Relaxed point defects in InSiAs (Imm2)

Each is one defect in a periodic cell, named by the atoms that it adds and removes. Nearby atoms may have rearranged, and its site needn't be the most stable one. Unless it was free, the lattice is the bulk crystal's, which may come from another functional.

One In vacancy (As16In15Si16, charge -1), loosely relaxed in r2SCAN+rVV10:
47
Lattice="8.1587 0 -5.9422 -8.1587 0 -5.9422 0 12.4255 0" pbc="T T T"
Si -0.001 6.139 -11.875
As -0.003 4.052 -10.762
As 0.004 8.145 -10.568
Si -0.002 12.231 -10.097
Si -2.111 0.135 -8.966
Si 2.105 0.133 -8.963
In -1.931 4.333 -9.03
In 1.929 4.328 -9.033
In -2.055 8.178 -8.928
In 2.06 8.178 -8.925
As -2.015 10.547 -7.677
As 2.012 10.545 -7.673
As -2.057 2.055 -7.607
As 2.058 2.055 -7.607
Si -6.12 6.159 -7.221
Si -2.026 6.214 -7.247
Si 2.025 6.211 -7.249
Si 6.117 6.162 -7.217
In -4.196 2.014 -6.044
In 4.2 2.016 -6.047
Si -4.063 6.18 -5.962
Si -0.001 6.211 -5.953
Si 4.059 6.177 -5.96
In -0.002 10.511 -5.958
In 0.001 1.983 -5.947
In -4.083 10.525 -5.948
In 4.082 10.523 -5.947
As -4.057 8.18 -4.661
As 4.059 8.177 -4.658
As -4.047 4.249 -4.582
As 4.045 4.247 -4.579
As 0.001 4.263 -4.583
As -0.001 8.181 -4.63
Si -0.002 0.022 -4.265
Si -4.017 0.098 -4.294
Si 4.013 0.098 -4.297
Si -2.021 0.072 -2.962
Si 2.017 0.071 -2.965
In -2.047 8.108 -2.964
In 2.046 8.108 -2.965
In -2.018 4.098 -2.847
In 2.016 4.09 -2.844
As -2.062 10.465 -1.693
As 2.062 10.465 -1.697
As -1.686 1.834 -1.423
As 1.693 1.828 -1.421
In 0.001 10.423 -0.078

One In vacancy (As16In15Si16, charge -3), relaxed in r2SCAN+rVV10:
47
Lattice="8.1587 0 -5.9422 -8.1587 0 -5.9422 0 12.4255 0" pbc="T T T"
Si -0.001 6.116 -11.8
In 0.003 10.729 -11.811
As -0.003 3.935 -10.745
As 0 8.235 -10.637
Si 0.002 0.443 -10.351
Si -1.955 0.043 -8.985
Si 1.956 0.04 -8.984
In -1.918 4.24 -8.987
In 1.916 4.236 -8.988
In -2.007 8.173 -8.931
In 2.006 8.173 -8.932
As -2.095 1.965 -7.571
As 2.093 1.962 -7.57
As -2.06 10.498 -7.609
As 2.063 10.496 -7.607
Si -2.032 6.188 -7.26
Si 2.03 6.187 -7.261
Si -6.145 6.146 -7.219
Si 6.143 6.149 -7.218
In -4.249 1.949 -6.023
In -0.002 1.964 -5.959
In 4.248 1.952 -6.024
Si -4.079 6.178 -5.968
Si -0.001 6.198 -5.97
Si 4.076 6.179 -5.967
In 0.001 10.482 -5.964
In -4.111 10.505 -5.945
In 4.113 10.505 -5.944
As -4.085 4.235 -4.603
As 4.084 4.238 -4.602
As -0.001 4.263 -4.595
As -4.067 8.155 -4.626
As -0.001 8.157 -4.615
As 4.064 8.156 -4.624
Si -4.12 0.042 -4.262
Si 0.001 0.002 -4.276
Si 4.12 0.045 -4.263
Si -2.062 0.089 -3.009
Si 2.064 0.088 -3.01
In -2.052 4.101 -2.895
In 2.048 4.095 -2.894
In -2.039 8.148 -2.92
In 2.037 8.146 -2.919
As -2.001 10.516 -1.678
As 2.004 10.515 -1.681
As -1.701 1.873 -1.505
As 1.698 1.866 -1.501

One In vacancy (As16In15Si16, charge -2, atomic moments summing to 0.4 μB), relaxed in r2SCAN+rVV10:
47
Lattice="8.1587 0 -5.9422 -8.1587 0 -5.9422 0 12.4255 0" pbc="T T T"
Si -0.001 6.139 -11.832
As -0.003 4.023 -10.754
As 0 8.202 -10.6
Si 0.001 0.074 -10.23
Si -2.048 0.081 -8.964
Si 2.047 0.079 -8.962
In -1.926 4.297 -9.013
In 1.924 4.294 -9.014
In -2.032 8.177 -8.921
In 2.032 8.176 -8.921
As -2.07 2.015 -7.595
As 2.07 2.014 -7.595
As -2.049 10.52 -7.628
As 2.049 10.517 -7.626
Si -6.139 6.152 -7.222
Si -2.036 6.2 -7.246
Si 2.035 6.198 -7.247
Si 6.137 6.154 -7.22
In -4.219 1.981 -6.041
In 0 1.972 -5.951
In 4.22 1.983 -6.041
Si -4.079 6.18 -5.962
Si 0 6.201 -5.964
Si 4.077 6.18 -5.961
In 0 10.5 -5.96
In -4.102 10.513 -5.945
In 4.102 10.513 -5.944
As -4.063 4.241 -4.593
As 4.062 4.241 -4.592
As 0 4.264 -4.586
As -4.07 8.166 -4.64
As -0.001 8.165 -4.624
As 4.069 8.166 -4.639
Si 0 0.013 -4.266
Si -4.066 0.07 -4.284
Si 4.065 0.071 -4.284
Si -2.044 0.095 -2.987
Si 2.044 0.094 -2.987
In -2.033 4.09 -2.868
In 2.031 4.084 -2.866
In -2.047 8.126 -2.946
In 2.044 8.125 -2.946
As -2.04 10.495 -1.703
As 2.04 10.493 -1.703
As -1.692 1.857 -1.456
As 1.694 1.851 -1.453
In 0 10.554 -0.042

One Si vacancy (As16In16Si15, charge +2), loosely relaxed in r2SCAN+rVV10:
47
Lattice="8.1587 0 -5.9422 -8.1587 0 -5.9422 0 12.4255 0" pbc="T T T"
In -0.002 10.871 -11.766
In -0.012 1.509 -11.747
As -0.01 4.123 -10.642
As 0.009 8.286 -10.637
In -2.028 4.315 -9.002
In 2.013 4.31 -9.008
In -2.017 8.118 -9.002
In 2.033 8.108 -9.001
Si -2.511 0.006 -8.768
Si 2.521 12.422 -8.754
As -2.012 1.975 -7.691
As 1.994 1.966 -7.7
As -2.003 10.461 -7.697
As 2.001 10.451 -7.695
Si -2.024 6.215 -7.268
Si 2.02 6.207 -7.266
Si -6.126 6.209 -7.213
Si 6.121 6.212 -7.214
In -4.075 2.023 -5.956
In 4.064 2.016 -5.973
Si -4.051 6.215 -5.993
Si -0.003 6.213 -5.987
Si 4.047 6.205 -5.992
In -4.069 10.413 -5.965
In 4.062 10.403 -5.956
In -0.007 1.912 -5.944
In 0 10.513 -5.944
As -0.003 4.243 -4.659
As 0.001 8.182 -4.659
As -4.028 4.293 -4.614
As 4.018 4.279 -4.615
As -4.019 8.144 -4.62
As 4.027 8.131 -4.616
Si -3.902 0.003 -4.357
Si 3.901 0.002 -4.36
Si 0.002 0 -4.231
Si 1.994 0.006 -2.946
In -1.985 4.258 -2.936
In 1.978 4.25 -2.934
In -1.981 8.169 -2.935
In 1.985 8.162 -2.937
Si -1.991 12.422 -2.949
As -2.008 1.93 -1.602
As 2 1.927 -1.587
As -2.017 10.495 -1.596
As 2.011 10.493 -1.605
Si -0.003 6.206 -0.028

One Si vacancy (As16In16Si15, charge +4), loosely relaxed in r2SCAN+rVV10:
47
Lattice="8.1587 0 -5.9422 -8.1587 0 -5.9422 0 12.4255 0" pbc="T T T"
In -0.002 1.917 -11.843
In 0.008 10.505 -11.841
As -0.005 4.283 -10.558
As 0.013 8.138 -10.557
Si 0.003 -0.001 -10.145
Si -2.063 0 -8.93
Si 2.068 -0.001 -8.93
In -1.974 8.124 -8.85
In -1.973 4.299 -8.833
In 1.978 4.303 -8.848
In 1.982 8.126 -8.833
As -2.049 1.959 -7.552
As 2.074 1.966 -7.571
As -2.068 10.46 -7.571
As 2.055 10.465 -7.552
Si -6.148 6.21 -7.242
Si 6.154 6.21 -7.241
Si -1.692 6.211 -6.72
Si 1.699 6.209 -6.72
In -4.119 1.971 -5.934
In 0.02 1.965 -5.944
In 4.138 1.973 -5.949
Si -4.023 6.212 -5.917
Si 4.029 6.211 -5.917
In -4.131 10.452 -5.947
In -0.014 10.452 -5.945
In 4.124 10.455 -5.934
As 0 4.632 -5.471
As 0.002 7.783 -5.479
As -4.075 4.287 -4.567
As 4.091 4.28 -4.569
As -4.083 8.143 -4.569
As 4.08 8.138 -4.568
Si 4.111 0.005 -4.291
Si -4.105 12.42 -4.29
Si 0.003 12.421 -4.28
Si 2.057 0.003 -3.025
In -1.93 4.28 -3.038
In 1.959 4.265 -3.027
In 1.942 8.146 -3.031
In -1.954 8.158 -3.023
Si -2.05 12.421 -3.024
As -1.981 1.978 -1.721
As 1.998 1.971 -1.701
As 1.988 10.449 -1.719
As -1.993 10.453 -1.7
Si 0.003 6.211 -0.004

One Si vacancy (As16In16Si15, charge -2), relaxed in r2SCAN+rVV10:
47
Lattice="8.1587 0 -5.9422 -8.1587 0 -5.9422 0 12.4255 0" pbc="T T T"
In -0.002 1.554 -11.187
In -0.004 10.847 -11.212
As -0.002 4.223 -10.605
As -0.001 8.188 -10.603
Si -2.034 -0.001 -9.323
Si 2.03 0.014 -9.323
In -2.027 4.265 -8.945
In 2.024 4.266 -8.941
In -2.029 8.16 -8.941
In 2.026 8.161 -8.945
As -2.033 1.871 -7.77
As 2.038 1.876 -7.761
As -2.038 10.555 -7.767
As 2.024 10.559 -7.778
Si -6.12 6.21 -7.238
Si -2.048 6.21 -7.244
Si 2.046 6.215 -7.243
Si 6.117 6.208 -7.238
In -4.049 1.91 -6.051
In -0.001 1.906 -6.057
In -0.003 10.519 -6.06
In 4.041 10.516 -6.054
In 4.056 1.923 -6.046
Si -0.001 6.212 -5.962
In -4.057 10.503 -6.049
Si -4.068 6.207 -5.947
Si 4.065 6.214 -5.947
As -0.001 8.208 -4.651
As -4.05 4.217 -4.635
As -0.002 4.216 -4.65
As 4.043 4.225 -4.632
As -4.046 8.198 -4.636
As 4.049 8.207 -4.639
Si 3.944 0.005 -4.307
Si -3.948 12.42 -4.308
Si -0.003 12.424 -4.292
In -2.021 4.178 -2.915
In 2.013 4.174 -2.908
In -2.018 8.242 -2.912
In 2.021 8.238 -2.919
Si -1.988 12.424 -2.948
Si 1.983 12.422 -2.949
As -1.87 1.882 -1.502
As 1.872 1.876 -1.499
As -1.883 10.538 -1.506
As 1.872 10.532 -1.51
Si -0.001 6.207 -0.013

One Si vacancy (As16In16Si15, charge -4), loosely relaxed in r2SCAN+rVV10:
47
Lattice="8.1587 0 -5.9422 -8.1587 0 -5.9422 0 12.4255 0" pbc="T T T"
Si -0.002 6.21 -11.829
In -0.008 1.406 -11.361
In 0.005 11 -11.381
As -0.006 4.116 -10.657
As 0.002 8.301 -10.655
Si -1.852 0.005 -9.168
Si 1.85 12.421 -9.167
In -1.99 4.225 -8.929
In 1.983 4.223 -8.933
In -1.988 8.2 -8.932
In 1.986 8.197 -8.928
As -2.079 1.904 -7.637
As 2.066 1.901 -7.642
As -2.07 10.524 -7.643
As 2.075 10.52 -7.639
Si -2.037 6.213 -7.265
Si 2.034 6.208 -7.264
Si -6.144 6.207 -7.248
Si 6.14 6.213 -7.248
In -4.136 1.901 -6.002
In -0.005 1.944 -6.015
In 4.122 1.909 -6.003
Si -4.088 6.208 -5.981
Si -0.002 6.212 -5.974
Si 4.085 6.214 -5.981
In -4.124 10.514 -6.003
In 0.002 10.48 -6.016
In 4.13 10.523 -6.001
As -4.091 4.242 -4.641
As 4.09 4.249 -4.643
As -0.003 4.252 -4.632
As -4.094 8.173 -4.642
As 0 8.173 -4.631
As 4.087 8.181 -4.641
Si -0.002 12.424 -4.309
Si 4.11 0.005 -4.248
Si -4.113 12.419 -4.248
Si -2.052 -0.001 -3.036
Si 2.049 0.001 -3.036
In -2.056 4.191 -2.942
In 2.053 4.187 -2.946
In -2.056 8.232 -2.947
In 2.052 8.229 -2.942
As -1.904 1.907 -1.615
As 1.889 1.907 -1.614
As -1.898 10.514 -1.618
As 1.905 10.515 -1.619

One Si vacancy (As16In16Si15, charge +1, atomic moments summing to 0.5 μB), loosely relaxed in r2SCAN+rVV10:
47
Lattice="8.1587 0 -5.9422 -8.1587 0 -5.9422 0 12.4255 0" pbc="T T T"
In 0.354 10.777 -11.495
In -0.376 1.591 -11.447
As -0.043 4.2 -10.578
As 0.04 8.201 -10.573
Si -2.168 0.29 -9.19
Si 2.168 12.148 -9.189
In -2.085 4.368 -8.957
In 2.087 8.06 -8.954
In 1.996 4.214 -8.937
In -2.003 8.215 -8.936
As 1.866 1.742 -7.911
As -1.864 10.69 -7.916
As -2.128 2.054 -7.654
As 2.124 10.377 -7.66
Si -6.115 6.205 -7.212
Si 2.037 6.151 -7.231
Si 6.112 6.212 -7.211
Si -2.042 6.275 -7.232
In 3.878 1.936 -6.129
In -3.871 10.497 -6.129
In -0.045 1.905 -6.024
Si -0.002 6.214 -5.96
In 0.044 10.519 -6.028
In -4.142 1.954 -5.908
Si -4.058 6.245 -5.942
Si 4.055 6.178 -5.942
In 4.131 10.478 -5.906
As 0.014 4.218 -4.655
As -0.018 8.208 -4.653
As 4 4.187 -4.635
As -4.068 4.276 -4.607
As -4.004 8.24 -4.639
As 4.066 8.15 -4.611
Si 3.887 0.089 -4.323
Si -3.889 12.344 -4.325
Si -0.002 12.423 -4.263
In -2 4.268 -2.96
In 1.999 8.148 -2.963
Si 1.964 0.037 -2.913
In 1.984 4.176 -2.875
In -1.991 8.237 -2.878
Si -1.969 12.389 -2.913
As -2.09 1.934 -1.621
As 2.103 10.485 -1.632
As 1.804 1.86 -1.403
As -1.824 10.555 -1.416
Si -0.001 6.203 -0.031

One Si vacancy (As16In16Si15, charge -1, atomic moments summing to 0.5 μB), loosely relaxed in r2SCAN+rVV10:
47
Lattice="8.1587 0 -5.9422 -8.1587 0 -5.9422 0 12.4255 0" pbc="T T T"
In -0.009 10.823 -11.371
In 0.004 1.552 -11.324
As -0.006 4.205 -10.57
As 0.002 8.196 -10.567
Si -2.071 0.004 -9.319
Si 2.067 0.021 -9.318
In -2.042 4.268 -8.924
In 2.034 4.268 -8.925
In -2.041 8.161 -8.922
In 2.042 8.161 -8.923
As -2.017 1.87 -7.781
As 2.024 1.874 -7.77
As -2.021 10.563 -7.783
As 2.007 10.568 -7.793
Si -6.117 6.208 -7.22
Si -2.048 6.213 -7.229
Si 2.045 6.214 -7.231
Si 6.113 6.207 -7.22
In -0.001 1.903 -6.056
In -0.002 10.525 -6.059
In -4.021 1.916 -6.048
In 4.029 1.922 -6.041
Si -0.001 6.212 -5.951
In -4.024 10.507 -6.043
In 4.01 10.513 -6.049
Si -4.064 6.209 -5.93
Si 4.06 6.212 -5.929
As -4.05 4.214 -4.626
As -0.004 4.211 -4.648
As 4.041 4.218 -4.623
As -4.045 8.206 -4.629
As -0.001 8.214 -4.65
As 4.047 8.21 -4.63
Si -3.914 0.002 -4.306
Si -0.002 -0.001 -4.283
Si 3.91 0.003 -4.306
Si -1.975 0.001 -2.944
In -2.013 4.193 -2.91
In 2.003 4.188 -2.906
In -2.01 8.223 -2.912
In 2.011 8.219 -2.915
Si 1.972 12.424 -2.943
As -1.903 1.882 -1.5
As 1.908 1.88 -1.502
As -1.926 10.534 -1.516
As 1.914 10.531 -1.514
Si -0.002 6.202 -0.011

One Si vacancy (As16In16Si15, charge -3, atomic moments summing to 0.5 μB), relaxed in r2SCAN+rVV10:
47
Lattice="8.1587 0 -5.9422 -8.1587 0 -5.9422 0 12.4255 0" pbc="T T T"
Si -0.001 6.207 -11.86
In 0.001 10.945 -11.273
In -0.005 1.451 -11.243
As -0.004 4.159 -10.64
As 0.001 8.252 -10.637
Si -1.993 0.005 -9.236
Si 1.989 0.006 -9.236
In 2 4.249 -8.944
In -2.005 4.251 -8.943
In -2.006 8.176 -8.943
In 2.004 8.175 -8.942
As -2.06 1.895 -7.706
As 2.057 1.894 -7.705
As -2.058 10.535 -7.71
As 2.053 10.535 -7.712
Si -2.041 6.212 -7.255
Si 2.037 6.212 -7.255
Si -6.135 6.209 -7.247
Si 6.132 6.21 -7.246
In -4.091 1.911 -6.025
In -0.002 1.923 -6.044
In 4.088 1.921 -6.023
Si -4.079 6.207 -5.968
Si -0.002 6.212 -5.968
Si 4.075 6.213 -5.969
In -4.088 10.504 -6.025
In -0.001 10.502 -6.045
In 4.082 10.514 -6.027
As -4.07 4.232 -4.638
As -0.003 4.231 -4.643
As 4.066 4.24 -4.638
As -4.069 8.184 -4.64
As 0 8.192 -4.644
As 4.066 8.191 -4.642
Si 4.001 0.005 -4.284
Si -4.005 12.42 -4.283
Si -0.002 12.424 -4.304
Si 2.005 0 -2.989
Si -2.009 12.424 -2.988
In -2.037 4.18 -2.927
In 2.033 4.175 -2.926
In -2.036 8.241 -2.929
In 2.036 8.239 -2.93
As -1.883 1.892 -1.552
As -1.889 10.527 -1.557
As 1.887 10.526 -1.559
As 1.878 1.89 -1.55

One As vacancy (As15In16Si16, charge +1), relaxed in r2SCAN+rVV10:
47
Lattice="8.1587 0 -5.9422 -8.1587 0 -5.9422 0 12.4255 0" pbc="T T T"
Si -0.001 6.174 -11.764
As -0.002 8.186 -10.526
Si -0.002 12.393 -10.141
In -1.611 4.385 -9.11
In 1.634 4.376 -9.092
Si -2.066 0.047 -8.928
Si 2.063 0.045 -8.93
In -2.068 8.196 -8.903
In 2.066 8.198 -8.907
As -2.001 2.068 -7.678
As 2.003 2.06 -7.672
As -2.055 10.506 -7.596
As 2.051 10.505 -7.597
Si -1.997 6.213 -7.252
Si 1.992 6.221 -7.254
Si -6.152 6.153 -7.163
Si 6.152 6.154 -7.163
In -0.002 1.912 -5.972
Si -4.07 6.163 -5.989
Si 4.067 6.159 -5.995
In -4.026 2.003 -5.944
In 4.031 1.998 -5.943
Si -0.002 6.21 -5.947
In 4.058 10.448 -5.904
In -4.062 10.451 -5.9
In -0.003 10.458 -5.946
As 0.006 4.232 -4.634
As -4.223 4.283 -4.572
As 4.234 4.279 -4.58
As -4.039 8.118 -4.618
As 0.006 8.148 -4.604
As 4.042 8.116 -4.621
Si -4.069 0.014 -4.282
Si 4.069 0.009 -4.282
Si -0.002 12.406 -4.26
In -2.063 4.271 -2.987
In 2.078 4.269 -2.987
Si -2.044 12.403 -2.997
Si 2.04 12.397 -2.998
In -2.007 8.14 -2.927
In 2.014 8.134 -2.925
As -2.091 1.958 -1.671
As 2.096 1.956 -1.674
As -2.062 10.461 -1.63
As 2.059 10.458 -1.63
In 0.003 1.653 -0.163
In -0.002 10.451 -0.014

One As vacancy (As15In16Si16, charge +3), relaxed in r2SCAN+rVV10:
47
Lattice="8.1587 0 -5.9422 -8.1587 0 -5.9422 0 12.4255 0" pbc="T T T"
As 0.002 8.207 -10.535
Si 0.001 0.02 -10.14
In -2.082 8.189 -8.925
In 2.083 8.189 -8.923
Si -2.064 12.397 -8.946
Si 2.067 12.397 -8.947
In -2.316 4.206 -8.67
In 2.32 4.205 -8.668
As -2.02 1.883 -7.563
As 2.023 1.882 -7.562
As -2.023 10.466 -7.598
As 2.024 10.467 -7.598
Si -6.083 6.19 -7.254
Si 6.086 6.193 -7.257
Si -2.025 6.28 -7.215
Si 2.023 6.279 -7.216
Si -0.001 6.223 -5.959
In -4.063 10.481 -5.965
In 4.063 10.48 -5.964
In -4.087 1.896 -5.926
In 0.001 1.914 -5.894
In 4.087 1.892 -5.921
Si -4.081 6.257 -5.943
Si 4.081 6.258 -5.95
In 0 10.482 -5.943
As -4.133 4.247 -4.674
As 4.137 4.249 -4.679
As 0.001 4.258 -4.665
As -4.071 8.195 -4.622
As 0.004 8.17 -4.639
As 4.071 8.193 -4.623
Si -4.07 12.387 -4.257
Si 4.073 12.383 -4.254
Si -0.001 12.392 -4.24
In -2.029 4.261 -3.025
In 2.033 4.265 -3.03
In -2.014 8.196 -2.999
In 2.019 8.193 -2.994
Si -2.039 12.394 -3.003
Si 2.038 12.391 -3.003
As -2.09 1.958 -1.692
As 2.092 1.961 -1.699
As -2.044 10.463 -1.635
As 2.041 10.462 -1.633
Si 0.001 6.618 -0.316
In 0.003 1.626 -0.214
In -0.003 10.516 -0.011

One As vacancy (As15In16Si16, charge -1), relaxed in r2SCAN+rVV10:
47
Lattice="8.1587 0 -5.9422 -8.1587 0 -5.9422 0 12.4255 0" pbc="T T T"
Si -0.254 6.215 -11.638
In 0.185 2.204 -11.494
As -0.079 8.331 -10.587
Si 0.037 12.416 -10.159
In -1.405 4.649 -9.528
In 1.665 3.997 -9.193
In 1.977 8.115 -8.967
Si -2.009 0.056 -8.904
In -2.086 8.222 -8.9
Si 2.083 12.39 -8.913
As -1.962 2.174 -7.796
As 2.078 1.904 -7.559
As 2.084 10.41 -7.594
As -2.056 10.52 -7.561
Si 1.908 6.049 -7.4
Si -2.031 6.134 -7.345
Si 6.06 6.229 -7.234
Si -6.316 6.097 -7.068
Si 3.973 6.137 -6.065
In -0.051 1.917 -5.997
In -3.94 1.971 -6.038
Si -4.131 6.104 -6.028
Si -0.044 6.15 -6.009
In 4.138 1.991 -5.918
In 0.022 10.448 -5.938
In 4.07 10.433 -5.865
In -4.074 10.48 -5.881
As -4.097 8.094 -4.684
As -4.153 4.209 -4.596
As 0.014 4.218 -4.622
As 4.216 4.304 -4.585
As -0.007 8.103 -4.649
As 3.977 8.068 -4.619
Si 0.003 12.419 -4.256
Si 4.104 0.018 -4.243
Si -4.017 0.056 -4.241
Si 2.051 0.012 -2.983
In -2.07 8.151 -3.009
Si -1.995 0.04 -2.918
In -2.049 4.232 -2.939
In 2.079 4.227 -2.929
In 1.959 8.058 -2.879
As 2.068 10.463 -1.66
As 2.042 1.933 -1.574
As -2.063 10.467 -1.642
As -1.875 1.997 -1.495
In 0.011 10.595 -0.056

One As vacancy (As15In16Si16, charge -3), loosely relaxed in r2SCAN+rVV10:
47
Lattice="8.1587 0 -5.9422 -8.1587 0 -5.9422 0 12.4255 0" pbc="T T T"
In 0.009 10.563 -11.767
In 0.047 2.698 -11.662
Si -0.083 5.756 -11.722
As -0.024 8.095 -10.715
Si 0.013 0.255 -10.312
In -1.411 4.356 -9.054
Si 2.014 0.04 -8.954
Si -1.987 0.058 -8.951
In 1.493 4.203 -8.962
In 1.941 8.104 -8.961
In -1.968 8.132 -8.941
As -2.042 2.043 -7.626
As -2.036 10.484 -7.634
As 2.044 10.454 -7.648
As 2.093 1.961 -7.549
Si -6.231 6.118 -7.197
Si 2.02 6.141 -7.237
Si 6.149 6.146 -7.248
Si -2.054 6.158 -7.231
In -0.007 1.942 -5.952
In -4.121 1.971 -5.995
In 4.187 1.976 -5.959
Si -4.152 6.159 -5.994
Si -0.016 6.203 -5.95
Si 4.107 6.166 -5.995
In -4.082 10.469 -5.96
In 0.009 10.459 -5.978
In 4.084 10.459 -5.96
As -4.363 4.241 -4.587
As -0.002 4.248 -4.582
As 4.365 4.267 -4.573
As -4.103 8.14 -4.636
As 4.076 8.136 -4.618
As -0.005 8.165 -4.614
Si -4.08 0.013 -4.277
Si 4.109 0.002 -4.276
Si 0.005 12.398 -4.285
In -2.197 4.194 -2.997
In 2.187 4.201 -2.984
In -2.053 8.128 -2.951
Si -2.039 12.419 -3.008
Si 2.061 12.413 -3.023
In 2.024 8.104 -2.923
As 1.962 1.908 -1.651
As 2.01 10.469 -1.656
As -1.912 1.924 -1.638
As -2.001 10.468 -1.649

One As vacancy (As15In16Si16, charge +2, atomic moments summing to 0.4 μB), relaxed in r2SCAN+rVV10:
47
Lattice="8.1587 0 -5.9422 -8.1587 0 -5.9422 0 12.4255 0" pbc="T T T"
As 0.002 8.203 -10.563
Si 0 12.422 -10.158
Si -2.061 12.416 -8.952
Si 2.063 12.416 -8.954
In -2.051 8.208 -8.946
In 2.054 8.207 -8.946
In -2.205 4.266 -8.768
In 2.223 4.261 -8.756
As -2.014 1.93 -7.6
As 2.013 1.925 -7.595
As -2.038 10.482 -7.599
As 2.039 10.482 -7.601
Si -6.128 6.199 -7.215
Si 6.127 6.203 -7.219
Si -2.012 6.302 -7.221
Si 2.009 6.302 -7.224
Si -4.089 6.228 -5.979
Si 4.087 6.228 -5.984
In -4.076 1.921 -5.946
In -0.003 1.927 -5.911
In 4.076 1.917 -5.943
Si -0.001 6.237 -5.945
In -4.071 10.462 -5.948
In 0 10.474 -5.949
In 4.07 10.46 -5.947
As -4.114 4.253 -4.669
As 0.004 4.262 -4.652
As 4.122 4.254 -4.673
As -4.054 8.163 -4.624
As 0.005 8.178 -4.612
As 4.055 8.161 -4.623
Si -4.069 12.401 -4.273
Si 0 12.4 -4.254
Si 4.071 12.397 -4.271
In -2.037 4.291 -2.994
In 2.046 4.292 -2.995
In -2.02 8.169 -2.959
In 2.025 8.165 -2.953
Si -2.039 12.401 -3.008
Si 2.039 12.398 -3.007
As -2.088 1.966 -1.699
As 2.087 1.965 -1.702
As -2.05 10.469 -1.644
As 2.046 10.467 -1.642
In 0.001 1.638 -0.208
Si -0.003 6.289 -0.032
In -0.003 10.481 -0.022

One As vacancy (As15In16Si16, charge -2, atomic moments summing to 0.5 μB), loosely relaxed in r2SCAN+rVV10:
47
Lattice="8.1587 0 -5.9422 -8.1587 0 -5.9422 0 12.4255 0" pbc="T T T"
Si -0.206 6.207 -11.685
In -0.054 2.287 -11.524
As -0.058 8.317 -10.601
Si 0.005 0.049 -10.173
In -1.15 4.535 -9.687
In 1.741 4.119 -8.985
In 1.996 8.094 -8.975
Si -2.024 0.043 -8.877
In -2.037 8.179 -8.869
Si 2.052 12.411 -8.923
As -2.007 2.159 -7.762
As 2.075 10.414 -7.613
As -2.051 10.495 -7.55
As 2.072 1.896 -7.523
Si -1.965 6.02 -7.416
Si 2.006 6.129 -7.278
Si 6.082 6.239 -7.246
Si -6.279 6.093 -7.106
Si -4.092 6.072 -6.067
In -0.082 1.919 -5.99
In -4.002 1.96 -6.026
Si -0.024 6.149 -6.003
Si 4.043 6.184 -5.992
In 4.138 2.009 -5.899
In 0.031 10.443 -5.936
In -4.11 10.452 -5.923
In 4.056 10.467 -5.867
As -4.091 8.074 -4.718
As -4.184 4.21 -4.591
As 0.023 4.218 -4.61
As 4.297 4.315 -4.552
As -0.021 8.106 -4.64
As 4.03 8.122 -4.576
Si -4.071 0.015 -4.278
Si -0.016 12.414 -4.262
Si 4.086 0.036 -4.217
Si -2.052 0.002 -2.978
Si 2.019 0.04 -2.966
In -2.072 4.23 -2.951
In 2.116 4.209 -2.951
In -2.092 8.16 -3.007
In 1.969 8.056 -2.897
As 2.023 10.464 -1.679
As -1.962 1.939 -1.593
As -2.07 10.471 -1.639
As 1.952 1.952 -1.531
In 0.001 10.612 -0.023

One As vacancy (As15In16Si16, charge -4, atomic moments summing to 0.5 μB), relaxed in r2SCAN+rVV10:
47
Lattice="8.1587 0 -5.9422 -8.1587 0 -5.9422 0 12.4255 0" pbc="T T T"
In 0.008 10.578 -11.764
Si -0.056 5.751 -11.684
In 0.023 2.771 -11.522
As -0.022 8.101 -10.713
Si 0.011 0.267 -10.293
In -1.445 4.336 -9.189
In 1.52 4.22 -9.099
In 1.943 8.099 -8.958
Si 2.01 0.047 -8.935
Si -1.99 0.061 -8.933
In -1.968 8.122 -8.936
As -2.057 2.049 -7.619
As 2.095 1.989 -7.565
As -2.037 10.479 -7.619
As 2.046 10.456 -7.632
Si -2.039 6.116 -7.271
Si 2.018 6.112 -7.271
Si -6.211 6.122 -7.186
Si 6.158 6.134 -7.217
In -0.005 1.947 -5.968
In -4.129 1.969 -5.995
In 4.182 1.977 -5.967
Si -4.107 6.15 -6.01
Si -0.012 6.182 -5.975
Si 4.076 6.158 -6.01
In 0.009 10.449 -5.957
In -4.093 10.464 -5.953
In 4.091 10.462 -5.951
As -4.265 4.246 -4.589
As 0 4.242 -4.586
As 4.266 4.268 -4.582
As -4.096 8.125 -4.638
As -0.004 8.141 -4.611
As 4.08 8.127 -4.629
Si -4.095 0.015 -4.275
Si 4.111 0.014 -4.269
Si 0.004 12.411 -4.284
Si -2.048 0.013 -3.008
Si 2.058 0.016 -3.012
In -2.154 4.191 -2.984
In 2.147 4.198 -2.975
In -2.057 8.108 -2.935
In 2.041 8.093 -2.922
As -2 10.474 -1.658
As 2.004 10.474 -1.665
As -1.882 1.919 -1.612
As 1.913 1.914 -1.611

One interstitial In atom (As16In17Si16, charge +1), relaxed in r2SCAN+rVV10:
49
Lattice="8.1587 0 -5.9422 -8.1587 0 -5.9422 0 12.4255 0" pbc="T T T"
As 0.024 4.261 -10.553
As -0.025 8.142 -10.589
Si -0.01 0.061 -10.251
Si -2.022 0.068 -8.999
Si 2.037 0.059 -8.888
In -2.005 4.239 -8.888
In 2.044 4.221 -8.9
In -2.048 8.074 -8.926
In 2.047 7.912 -8.795
As -1.839 10.461 -7.781
As -2.028 1.945 -7.573
As 2.034 1.973 -7.519
As 2.037 10.441 -7.544
Si -6.114 6.206 -7.247
Si -2.032 6.183 -7.205
Si 6.119 6.191 -7.198
Si 2.044 6.063 -7.099
In -3.75 10.567 -6.116
In 7.832 10.556 -6.109
In -4.111 1.993 -5.983
Si -4.089 6.185 -5.983
In -0.022 1.973 -5.898
In 4.091 1.968 -5.897
Si -0.023 6.19 -5.914
Si 4.107 6.188 -5.913
In 0.005 10.475 -5.897
In 4.072 10.475 -5.9
As -4.045 8.143 -4.654
As -4.094 4.259 -4.609
As -0.028 4.255 -4.576
As 4.113 4.251 -4.577
As 0.006 8.161 -4.611
As 4.075 8.159 -4.614
In -6.113 10.244 -4.572
Si -0.006 0.015 -4.263
Si 4.085 0.01 -4.26
Si -4.069 0.062 -4.302
Si -2.057 0.073 -3.056
Si 2.039 0.003 -3.016
In 2.043 4.28 -2.987
In -2.03 8.078 -2.981
In -2.067 4.251 -2.942
In 2.042 8.184 -2.948
As -2.237 10.469 -1.837
As 2.035 1.974 -1.701
As -2.063 1.952 -1.632
As 2.04 10.502 -1.636
In 0.018 1.995 -0.043
Si 0.022 6.187 -0.039
